Relaxed structures: amorphous As5Te55S40

A learned potential made each cell by melting and quenching, and DFT then relaxed it at 0 K.

A cell of the glass, with its volume free (As4S40Te55), relaxed in r2SCAN+rVV10:
99
Lattice="14.7069 0 0 0 14.7069 0 0 0 14.7069" pbc="T T T"
S 3.909 3.652 0.183
Te 8.47 10.881 0.252
S 6.132 1.291 0.438
Te 10.278 1.873 0.368
S 5.858 13.98 0.678
Te 12.5 6.034 0.881
Te 10.653 8.137 0.951
Te 5.795 7.426 1.286
Te 8.827 13.333 1.344
Te 14.125 0.992 1.379
S 7.702 1.877 1.619
Te 8.066 5.885 1.606
S 2.466 8.441 1.734
Te 13.955 10.222 1.774
Te 2.534 10.897 1.825
S 11.315 13.156 1.825
Te 0.125 3.626 1.889
Te 11.056 3.916 2.084
S 4.977 11.181 2.157
Te 2.84 3.411 2.314
S 2.258 14.125 2.833
Te 6.709 4.048 3.297
Te 14.601 8.126 3.49
S 11.665 12.118 3.501
Te 4.489 14.228 3.823
S 5.016 11.871 4.085
S 0.855 13.36 4.097
Te 11.853 1.295 4.189
As 3.915 6.396 4.294
S 11.116 6.872 4.355
S 4.126 8.656 4.712
S 12.466 8.311 4.801
Te 7.872 0.403 4.932
S 5.968 5.769 4.997
Te 8.015 8.357 5.407
Te 1.767 2.209 5.537
Te 9.99 3.023 5.629
Te 11.337 13.576 5.552
Te 14.024 3.668 5.685
As 0.244 0.089 5.843
Te 5.805 2.005 5.797
Te 1.748 9.829 5.975
Te 0.651 6.181 6.184
Te 11.373 5.334 6.346
S 2.988 5.609 6.262
Te 9.129 10.725 6.284
S 14.141 10.731 6.645
Te 5.604 8.883 6.705
S 4.655 12.772 7.072
As 3.568 0.044 7.208
S 1.427 13.792 7.495
Te 8.994 14.616 7.476
Te 7.333 3.494 7.619
S 13.083 1.449 8.499
Te 2.787 9.474 8.469
S 7.523 1.376 8.741
Te 9.617 9.971 8.883
Te 14.464 11.519 8.872
Te 13.628 3.817 9.047
S 7.246 6.659 9.232
S 3.964 0.713 9.331
As 9.442 6.404 9.33
S 12.579 12.809 9.277
Te 2.228 4.036 9.42
S 12.856 7.909 9.377
Te 3.952 12.039 9.388
S 4.551 4.876 9.631
S 9.64 4.135 9.695
S 1.489 6.387 9.667
Te 7.056 9.205 9.674
S 12.789 9.844 9.96
Te 6.587 12.272 10.111
Te 1.563 0.354 10.316
Te 13.189 0.519 10.746
S 9.328 14.586 11.086
Te 13.446 6.37 11.168
Te 5.438 3.303 11.258
Te 4.322 7.974 11.305
S 9.79 7.319 11.447
S 2.087 6.936 11.53
Te 13.498 3.188 11.796
S 8.272 1.267 12.126
Te 9.692 3.374 12.088
Te 3.239 10.441 12.081
S 11.121 6.062 12.233
Te 10.675 13.108 12.497
S 9.213 11.268 12.562
Te 14.203 11.463 12.613
Te 6.021 13.332 12.789
Te 2.202 0.952 12.907
Te 6.968 4.735 13.038
Te 5.593 10.735 13.628
S 11.507 9.28 13.752
S 2.341 13.419 13.849
Te 4.448 5.903 14.07
Te 14.002 8.776 14.078
S 12.702 1.389 14.219
S 0.38 12.928 14.276
S 1.824 7.924 14.59

A cell of the glass, with its volume free (As6S40Te55), relaxed in r2SCAN+rVV10:
101
Lattice="14.6118 0 0 0 14.6118 0 0 0 14.6118" pbc="T T T"
Te 5.911 5.496 0.04
S 9.196 1.254 0.144
S 11.793 11.141 0.136
S 11.502 7.567 0.42
As 2.897 0.828 0.547
Te 12.689 2.345 0.551
S 1.079 4.643 0.619
Te 5.514 12.584 0.579
S 4.01 2.807 0.685
Te 7.976 7.405 0.757
S 13.864 5.348 1.03
Te 14.011 7.938 1.228
S 4.174 8.712 1.173
Te 14.153 11.24 1.336
S 3 7.05 1.424
S 10.533 10.551 1.621
Te 6.091 2.128 1.743
S 2.136 11.675 1.883
S 1.095 1.186 1.98
S 8.925 13.369 2.485
S 1.513 7.555 2.718
Te 7.104 11.679 2.697
Te 5.827 8.636 2.917
S 10.371 11.993 3.054
S 9.291 4.37 3.235
Te 1.727 3.095 3.362
Te 11.703 0.963 3.507
S 12.894 8.114 3.518
Te 9.036 1.99 3.563
S 11.723 6.508 3.59
S 3.748 14.05 3.635
S 5.838 5.095 3.747
As 2.237 12.331 3.975
S 5.705 3.084 4.051
Te 13.036 4.611 4.45
As 7.928 5.853 4.434
Te 14.54 13.784 4.354
S 4.074 9.577 4.568
Te 5.583 13.318 5.072
Te 2.804 5.681 5.238
S 0.55 10.01 5.185
Te 13.231 11.438 5.175
S 7.644 9.29 5.29
S 11.031 14.15 5.442
Te 2.159 1.573 5.707
Te 0.361 6.576 6.199
S 7.998 5.308 6.536
Te 5.412 9.898 6.499
Te 8.329 1.715 6.671
Te 9.322 10.289 6.774
Te 11.614 4.396 6.9
Te 8.324 12.832 6.969
Te 14.359 2.214 7.081
Te 10.51 6.897 7.147
Te 3.533 3.868 7.236
S 5.054 7.621 7.419
As 1.099 10.221 7.41
S 12.587 8.236 7.48
S 3.183 11.013 7.55
Te 5.024 0.135 7.604
Te 11.201 0.715 7.585
S 1.624 8.033 7.791
Te 13.564 13.813 8.391
Te 7.105 7.255 8.536
Te 0.005 4.518 8.844
Te 12.005 11.602 8.879
Te 2.871 13.766 9.102
Te 7.246 2.324 9.176
S 4.059 5.038 9.479
Te 7.139 12.726 9.622
Te 13.573 8.017 9.734
S 2.218 1.318 9.936
Te 9.258 4.129 9.958
S 2.383 5.854 10.152
S 6.354 8.832 10.384
Te 9.061 0.169 10.578
S 8.669 11.107 10.575
Te 11.578 1.985 10.738
Te 2.618 9.207 10.762
Te 11.405 8.885 11.141
Te 10.704 12.471 11.277
Te 14.02 3.665 11.489
S 10.374 6.769 11.713
Te 13.211 14.368 11.657
As 3.401 1.851 11.865
As 7.141 7.474 11.96
S 4.694 0.104 12.121
Te 7.789 4.214 12.39
Te 4.237 10.628 12.43
Te 1.837 5.157 12.676
S 5.093 6.785 12.82
Te 1.048 8.034 12.782
Te 2.457 12.726 12.796
Te 0.168 11.137 13.195
S 1.657 1.378 13.346
Te 12.022 5.954 13.342
Te 7.075 1.082 13.506
S 7.483 9.007 13.679
S 7.265 13.204 13.686
Te 10.119 3.479 14.25
Te 12.28 14.398 14.343

A cell of the glass, with its volume free (As4S40Te55), relaxed in r2SCAN+rVV10:
99
Lattice="14.642 0 0 0 14.642 0 0 0 14.642" pbc="T T T"
Te 1.656 3.97 0.039
S 12.787 10.199 0.14
S 11.12 6.653 0.252
S 14.509 9.147 0.394
S 9.718 11.733 0.519
S 4.165 0.37 0.762
Te 12.651 2.455 1.049
Te 0.312 0.929 1.298
Te 13.679 13.052 1.294
Te 10.077 4.484 1.483
Te 4.091 9.881 1.605
S 6.297 4.62 1.742
Te 6.668 11.187 1.876
Te 1.515 11.986 1.948
As 5.637 6.697 2.381
Te 14.014 6.792 2.556
Te 9.013 8.443 2.584
S 8.739 2.827 3.016
Te 3.348 2.719 3.256
S 14.29 4.457 3.258
Te 11.675 0.147 3.486
S 12.434 10.011 3.581
Te 2.552 5.363 3.736
Te 10.574 6.493 3.85
S 7.104 7.736 3.843
Te 3.238 9.295 4.109
S 5.037 13.448 4.141
S 6.219 11.771 4.229
S 12.628 3.826 4.262
S 6.26 0.422 4.363
S 4.786 6.014 4.362
Te 10.568 11.27 4.447
Te 1.366 1.363 4.547
Te 1.604 11.479 4.713
Te 9.929 1.939 4.841
S 14.371 7.518 4.957
S 11.967 13.117 5.209
As 12.573 8.76 5.456
Te 9.539 7.374 6.368
S 4.577 2.823 6.59
Te 13.033 4.509 6.645
S 7.972 5.482 6.569
Te 8.585 13.381 6.605
Te 6.415 0.813 6.773
Te 13.765 10.447 7.185
Te 2.139 1.566 7.307
Te 5.334 8.256 7.325
Te 14.235 0.201 7.439
Te 7.436 10.763 7.479
S 1.875 7.229 7.591
S 3.597 9.886 7.63
Te 1.769 4.76 7.692
Te 4.68 12.141 7.73
Te 12.251 2.109 7.769
S 2.182 12.616 7.902
S 8.807 4.318 8.007
As 5.394 3.807 8.417
S 10.01 13.811 8.427
Te 11.523 10.387 8.903
Te 0.227 7.991 9.263
S 3.504 4.653 9.402
Te 11.362 6.783 9.454
S 8.141 10.574 9.727
S 5.462 1.908 9.752
Te 13.836 4.352 9.807
S 8.107 5.014 9.842
Te 8.549 7.41 9.878
Te 5.359 7.474 9.995
As 2.05 12.163 10.099
S 14.477 12.337 10.131
Te 8.422 13.858 10.672
Te 8.952 1.916 10.832
S 0.527 6.142 10.829
S 2.593 14.319 10.876
S 11.714 4.913 10.961
Te 12.348 9.027 11.176
Te 5.622 10.097 11.208
S 6.629 2.42 11.335
Te 11.12 12.728 11.635
S 4.451 14.108 11.6
Te 1.833 2.831 12.215
Te 14.57 0.784 12.311
Te 13.681 11.414 12.439
Te 5.242 5.327 12.613
Te 3.226 9.484 12.605
Te 12.168 1.979 12.887
S 7.228 13.625 13.036
S 10.121 6.834 13.218
Te 3.102 6.778 13.509
S 14.542 7.706 13.571
S 1.887 12.671 13.598
Te 7.165 9.504 13.651
Te 4.142 12.996 13.843
S 9.501 10.234 13.851
Te 10.765 13.886 14.08
Te 7.529 5.265 14.394
Te 13.786 5.421 14.395
S 5.387 1.666 14.46
Te 7.662 0.754 14.592

A cell of the glass, with its volume free (As6S40Te55), relaxed in r2SCAN+rVV10:
101
Lattice="14.7313 0 0 0 14.7313 0 0 0 14.7313" pbc="T T T"
S 13.496 9.199 0.09
S 13.588 13.404 0.069
Te 4.916 9.191 0.206
S 12.547 5.718 0.354
S 10.403 8.442 0.437
Te 9.3 4.258 0.506
S 3.457 2.181 0.664
S 5.016 0.923 1.002
S 2.637 8.837 1.012
S 7.681 2.602 1.177
Te 7.443 6.371 1.27
Te 10.982 13.44 1.318
Te 0.623 12.683 1.805
S 7.26 12.885 1.808
S 7.463 10.898 2.1
S 2.719 7.207 2.235
Te 12.956 9.807 2.396
S 10.948 11.113 2.419
S 8.899 13.884 2.577
S 0.67 0.182 2.693
Te 12.254 2.793 3.335
Te 0.942 3.577 3.705
Te 11.739 6.61 3.809
Te 2.983 11.979 3.795
Te 9.282 8.005 3.921
Te 3.203 0.076 3.95
Te 3.677 3.297 3.967
S 5.624 8.208 4.009
Te 3.101 8.539 4.308
S 12.238 0.668 4.5
Te 6.903 10.223 4.459
S 6.769 1.491 4.68
Te 10.352 4.306 4.718
S 0.459 8.65 4.742
As 14.411 0.052 4.957
S 13.851 12.671 4.977
Te 0.487 6.169 5.173
Te 5.685 14.111 5.226
Te 9.079 1.102 5.338
S 6.757 4.974 5.336
Te 9.565 12.019 5.396
S 2.894 6.391 5.61
Te 12.677 8.98 6.019
Te 1.245 11.372 6.035
S 3.866 3.078 6.342
Te 9.844 9.312 6.341
S 3.314 9.87 6.844
As 6.244 3.512 6.889
Te 6.015 6.956 6.998
Te 0.984 3.09 7.237
S 8.472 12.489 7.555
Te 9.416 2.603 7.683
S 13.32 2.969 7.824
Te 13.225 11.098 7.815
Te 4.79 13.598 7.936
Te 2.131 14.105 7.924
Te 9.12 6.65 8.129
Te 6.897 10.679 8.116
Te 12.846 0.674 8.318
Te 2.048 8.371 8.28
S 5.955 5.051 8.535
S 8.369 1.055 9.247
S 5.639 8.263 9.209
Te 2.042 1.808 9.437
S 10.541 9.728 9.39
Te 8.108 8.758 9.79
S 13.666 9.793 9.775
Te 3.242 5.714 9.978
Te 11.159 6.258 10.005
Te 1.359 10.298 10.147
S 11.821 12.853 10.136
Te 6.453 2.273 10.199
As 9.977 11.643 10.417
Te 10.388 3.696 10.713
S 0.953 6.306 10.701
Te 4.359 10.792 10.99
Te 13.437 1.044 11.057
Te 7.029 13.674 11.712
Te 3.807 3.737 11.812
Te 0.683 13.495 11.762
Te 7.92 4.013 11.973
Te 11.097 14.627 11.984
Te 4.008 0.217 12.237
Te 0.942 7.859 12.507
S 10.316 10.604 12.49
Te 4.99 7.714 12.636
S 7.167 11.499 12.902
Te 3.291 12.285 12.993
S 13.872 12.246 13.155
As 13.143 4.336 13.394
S 7.873 0.176 13.626
S 0.737 4.344 13.612
S 9.059 11.689 13.699
Te 1.854 0.864 13.875
Te 5.217 5.168 13.896
As 12.078 7.642 13.91
Te 8.37 7.946 13.935
As 6.4 1.884 14.136
Te 10.832 1.638 14.411
S 1.174 6.135 14.354
S 13.146 2.401 14.564

A cell of the glass, with its volume free (As4S40Te55), relaxed in r2SCAN+rVV10:
99
Lattice="14.5486 0 0 0 14.5486 0 0 0 14.5486" pbc="T T T"
Te 4.045 10.905 0.067
S 7.459 8.971 0.273
Te 1.674 4.575 0.402
S 12.675 11.163 0.461
Te 2.16 13.026 0.543
S 8.694 4.531 0.624
S 14.435 1.184 0.685
Te 5.065 4.197 1.091
Te 12.108 1.406 1.179
Te 0.312 10.315 1.449
Te 10.834 9.106 1.599
S 7.329 3.542 1.767
Te 8.467 12.446 1.758
S 3.078 9.297 1.961
Te 5.188 0.518 2.052
S 14.418 7.976 2.115
Te 1.399 2.408 2.177
S 4.824 6.246 2.233
S 9.726 7.068 2.449
Te 9.058 0.45 2.59
Te 5.878 12.544 2.849
S 13.482 4.978 3.083
Te 11.911 14.023 3.212
S 14.31 13.412 3.299
S 6.961 9.08 3.383
Te 11.79 10.246 3.941
Te 3.286 5.943 4.25
S 0.014 8.006 4.165
As 8.744 7.842 4.272
Te 3.193 9.867 4.279
S 0.945 0.153 4.404
Te 10.724 3.254 4.369
S 7.735 5.841 4.519
Te 2.71 12.847 4.519
As 12.748 6.635 4.584
S 3.603 3.663 4.744
S 12.703 2.033 4.941
Te 14.538 3.771 4.874
S 5.62 1.19 5.09
Te 7.998 0.004 5.504
Te 5.814 9.125 5.542
Te 9.702 11.056 5.73
S 13.515 11.622 5.837
As 5.645 3.263 5.95
S 10.205 13.36 6.159
Te 6.201 6.467 6.313
S 13.638 5.561 6.362
Te 9.26 2.802 6.691
Te 1.75 11.629 6.977
Te 2.182 7.293 7.254
Te 1.007 1.281 7.476
Te 12.098 8.21 7.658
Te 12.432 11.033 7.806
S 13.601 14.455 7.779
S 10.02 4.91 7.853
S 4.329 8.121 7.901
S 4.927 2.937 8.007
S 8.195 8.581 8.233
Te 4.517 14.372 8.215
S 2.223 5.158 8.325
Te 4.198 11.572 8.292
Te 7.262 14.177 8.397
Te 7.731 11.166 8.616
Te 12.012 1.456 8.844
Te 6.24 5.199 9.569
Te 7.644 2.802 9.744
Te 0.109 10.853 9.651
Te 9.412 7.539 9.938
Te 13.902 8.003 9.867
S 13.064 5.484 10.034
Te 1.359 2.072 10.115
Te 10.178 3.98 10.073
Te 9.756 11.902 10.334
Te 2.497 6.143 10.666
Te 2.579 14.237 10.951
S 7.543 6.573 11.176
Te 5.712 9.263 11.339
Te 13.023 1.087 11.374
S 9.35 0.779 11.733
Te 4.168 4.222 11.851
Te 5.084 11.845 11.961
Te 14.222 5.039 12.079
S 11.04 14.338 12.319
Te 1.68 9.561 12.474
Te 0.801 12.932 12.704
Te 8.354 12.347 12.826
S 11.203 7.128 13.042
Te 8.788 9.651 12.991
S 12.613 10.519 13.043
Te 13.584 8.21 13.076
S 6.195 1.526 13.221
S 2.473 3.046 13.226
S 8.501 3.773 13.239
S 12.202 4.049 13.247
S 2.606 7.453 13.199
As 8.466 1.558 13.712
Te 5.239 8.044 13.82
S 5.329 14.494 14.134
S 11.648 5.672 14.365

A cell of the glass, with its volume free (As6S40Te55), relaxed in r2SCAN+rVV10:
101
Lattice="14.6423 0 0 0 14.6423 0 0 0 14.6423" pbc="T T T"
S 13.256 6.226 0.122
As 10.871 13.596 0.088
Te 3.161 1.418 0.222
Te 0.365 4.631 0.474
S 8.644 5.247 0.532
S 7.7 11.327 0.645
Te 7.112 3.393 0.84
S 9.084 1.841 1.263
Te 5.185 10.187 1.364
Te 3.992 4.505 1.527
As 2.52 7.655 1.462
S 5.066 1.225 1.702
Te 9.04 9.765 1.738
Te 13.15 9.153 2.043
Te 1.247 0.45 2.054
Te 5.022 12.937 2.085
S 2.866 9.699 2.23
S 8.864 6.137 2.359
Te 6.993 7.906 2.497
Te 8.166 0.09 2.609
S 4.185 6.622 2.704
Te 10.951 12.889 2.729
Te 12.287 1.208 2.89
Te 13.499 11.717 2.963
Te 13.323 3.745 3.555
Te 1.503 2.738 3.723
Te 2.874 13.017 3.811
S 0.654 6.933 3.978
Te 4.417 2.088 4.299
Te 7.252 3.496 4.291
S 11.746 6.512 4.48
S 7.76 11.177 4.561
S 8.594 0.827 4.834
As 9.559 6.151 5.084
S 6.292 5.424 5.218
Te 0.174 9.059 5.164
S 10.809 9.722 5.165
S 9.564 3.932 5.271
Te 2.145 5.534 5.322
S 4.068 9.202 5.262
Te 11.981 0.591 5.612
S 14.066 14.082 5.784
As 8.531 9.569 5.873
Te 4.323 11.504 5.86
As 11.83 7.93 6.267
Te 12.875 3.278 6.416
Te 8.98 12.861 6.44
Te 5.626 8.188 6.89
Te 12.474 11.51 6.906
Te 3.802 3.045 6.977
Te 6.729 14.463 6.97
S 10.07 6.833 7.241
Te 1.831 11.935 7.262
Te 2.722 0.027 7.391
Te 6.484 3.623 7.441
Te 0.239 5.473 7.464
Te 1.243 8.094 7.626
S 8.587 10.898 7.784
S 10.146 1.106 8.172
Te 13.814 13.5 8.471
S 11.747 10.037 8.624
S 10.097 13.776 8.607
S 4.914 9.447 8.823
S 5.957 13.066 8.83
S 12.679 6.213 9.189
Te 12.578 2.043 9.255
Te 6.954 6.377 9.303
S 6.755 2.306 9.555
Te 14.164 9.737 9.597
Te 8.787 8.348 10.004
Te 3.193 0.336 10.103
S 0.167 3.037 10.143
Te 10.792 4.17 10.145
Te 4.133 7.492 10.096
S 3.816 4.341 10.401
S 7.317 13.148 10.398
Te 2.639 11.861 10.673
Te 13.532 12.261 11.133
Te 5.913 3.888 11.188
Te 13.425 6.956 11.308
Te 1.956 9.108 11.273
Te 0.822 1.144 11.442
S 9.525 2.597 11.676
Te 10.856 11.66 11.727
Te 7.478 9.805 11.907
S 6.289 13.404 12.154
S 10.849 1.225 12.261
S 5.034 1.817 12.627
Te 11.829 5.156 12.822
S 6.621 0.617 13.02
S 1.709 4.873 13.109
Te 3.18 12.182 13.394
S 7.797 8.056 13.57
Te 12.638 2.249 13.732
As 3.83 5.533 13.681
S 11.319 11.467 14.075
S 3.813 7.695 14.17
Te 0.001 9.204 14.278
S 9.618 8.372 14.357
S 12.922 14.391 14.353
Te 0.712 11.919 14.489
